Relaxed structures from a DFT study of these cases:
- solid Ru(C11H16N)2; molecular crystal, 2 formula units per primitive cell, hypothetical packing copied from the Fe analogue
- gaseous Ru(C11H16N)2; 2 formula units per primitive cell, hypothetical packing copied from the Fe analogue

They can include metastable forms, forms that only their symmetry keeps from distorting, and reference structures, such as a clean host or a free molecule. Many lattices were held, and may come from another functional.

The crystal (Ru(C11H16N)2), relaxed in rev-vdW-DF2 with the lattice free:
{"group": "P2_12_12", "cell": {"a": 10.523, "b": 13.948, "c": 6.61}, "sites": [["C", "4c", 0.0041, 0.2536, 0.045], ["C", "4c", 0.0171, 0.7964, 0.6915], ["C", "4c", 0.0377, 0.8518, 0.037], ["C", "4c", 0.0819, 0.1438, 0.5784], ["C", "4c", 0.0937, 0.3558, 0.7684], ["C", "4c", 0.1014, 0.8588, 0.8288], ["C", "4c", 0.1034, 0.6809, 0.1195], ["C", "4c", 0.1105, 0.3839, 0.5601], ["C", "4c", 0.1442, 0.4326, 0.8908], ["C", "4c", 0.1802, 0.4725, 0.5545], ["C", "4c", 0.2024, 0.5026, 0.7593], ["H", "4c", 0.0359, 0.0967, 0.4662], ["H", "4c", 0.0459, 0.1005, 0.0443], ["H", "4c", 0.0762, 0.7559, 0.5819], ["H", "4c", 0.0782, 0.6047, 0.1046], ["H", "4c", 0.0803, 0.3429, 0.4289], ["H", "4c", 0.0882, 0.2629, 0.1441], ["H", "4c", 0.1021, 0.8709, 0.1617], ["H", "4c", 0.109, 0.9328, 0.7725], ["H", "4c", 0.1241, 0.6959, 0.2799], ["H", "4c", 0.1339, 0.0987, 0.6874], ["H", "4c", 0.1445, 0.4347, 0.0555], ["H", "4c", 0.1523, 0.189, 0.4998], ["H", "4c", 0.1915, 0.6937, 0.033], ["H", "4c", 0.1983, 0.8291, 0.8356], ["H", "4c", 0.2116, 0.5092, 0.4184], ["H", "4c", 0.245, 0.0658, 0.1925], ["N", "4c", 0.0431, 0.2706, 0.8345], ["Ru", "2b", 0, 0.5, 0.7016]]}

A free molecule (22 C, 32 H, 2 N and 1 Ru atoms), relaxed in rev-vdW-DF2:
57
pbc="F F F"
H 4.454 0.468 4.092
H 5.08 1.293 2.634
H 4.409 -0.348 2.506
H 0.392 3.041 1.777
H 0.759 4.073 0.366
H 0.317 2.352 0.144
H -3.866 -4.354 -1.703
H -4.843 -2.856 -1.673
H -3.857 -3.301 -0.262
H -0.8 -0.343 -3.435
H -1.566 1.257 -3.642
H -0.796 0.811 -2.089
H 1.81 2.908 3.613
H 3.534 2.908 4.033
H 4.166 3.528 1.731
H 2.723 4.537 2.01
H -1.899 -2.318 -3.975
H -3.512 -3.059 -3.94
H -4.562 -0.911 -3.341
H -3.347 -0.412 -4.546
H 2.139 0.606 3.258
H 2.818 2.831 -0.12
H -1.767 -3.063 -1.748
H -3.354 0.708 -2.055
H 1.24 -1.509 -2.147
H 1.764 -3.093 0.011
H -1.159 0.972 2.477
H -1.037 -1.714 2.944
H 1.594 1.065 -1.388
H 2.451 -1.489 2.075
H -1.957 1.329 -0.084
H -1.773 -2.988 0.677
N 2.611 1.314 1.32
N -2.634 -1.161 -1.415
C 4.294 0.62 3.012
C 0.866 3.058 0.782
C -3.887 -3.306 -1.361
C -1.394 0.434 -2.93
C 2.818 2.691 3.228
C 3.086 3.5 1.95
C -2.879 -2.291 -3.473
C -3.482 -0.881 -3.56
C 2.91 1.226 2.757
C 2.354 2.688 0.873
C -2.713 -2.524 -1.959
C -2.742 -0.125 -2.449
C 1.514 -1.173 -1.149
C 1.794 -2.006 -0.015
C -1.364 0.18 1.76
C -1.304 -1.232 2.005
C 1.706 0.195 -0.745
C 2.165 -1.151 1.083
C -1.791 0.369 0.399
C -1.702 -1.91 0.8
C 2.178 0.214 0.616
C -2.071 -0.92 -0.182
Ru 0.112 -0.738 0.454

A free molecule (22 C, 32 H, 2 N and 1 Ru atoms), relaxed in rev-vdW-DF2:
57
pbc="F F F"
H 2.086 2.755 2.682
H 0.77 1.596 2.351
H 1.4 2.609 1.036
H 3.716 -2.35 1.092
H 2.259 -3.371 0.914
H 2.872 -2.426 -0.471
H -2.922 0.148 2.956
H -4.196 0.018 1.709
H -3.082 1.403 1.698
H -0.947 -2.457 -1.318
H -2.092 -2.784 -2.647
H -1.126 -1.278 -2.634
H 3.941 -0.448 2.746
H 2.86 0.525 3.775
H 0.873 -0.658 2.921
H 2.042 -1.982 3.117
H -1.533 -2.551 0.933
H -2.921 -2.289 2.012
H -4.427 -1.915 0.091
H -3.426 -3.278 -0.469
H 3.683 1.474 1.344
H 0.813 -1.393 0.681
H -1.151 -0.252 1.294
H -3.58 -0.977 -1.941
H 2.38 2.461 -3.451
H 1.364 -0.005 -4.011
H -1.206 3.25 -3.407
H -0.521 4.104 -0.911
H 2.873 2.576 -0.794
H 1.231 -1.394 -1.69
H -2.19 0.741 -3.189
H -1.084 2.11 0.831
N 2.358 0.045 0.553
N -2.38 -0.153 -0.424
C 1.685 2.05 1.937
C 2.724 -2.416 0.618
C -3.154 0.324 1.893
C -1.673 -1.993 -2.005
C 2.943 0.015 2.805
C 1.85 -1.041 2.581
C -2.472 -1.986 1.054
C -3.398 -2.227 -0.148
C 2.736 0.975 1.624
C 1.846 -1.237 1.054
C -2.198 -0.472 0.999
C -2.804 -1.307 -1.225
C 2.177 1.668 -2.734
C 1.637 0.373 -3.028
C -1.283 2.678 -2.486
C -0.918 3.125 -1.173
C 2.441 1.728 -1.321
C 1.57 -0.367 -1.793
C -1.81 1.344 -2.368
C -1.221 2.065 -0.246
C 2.127 0.446 -0.743
C -1.833 0.983 -0.974
Ru 0.292 1.418 -1.703
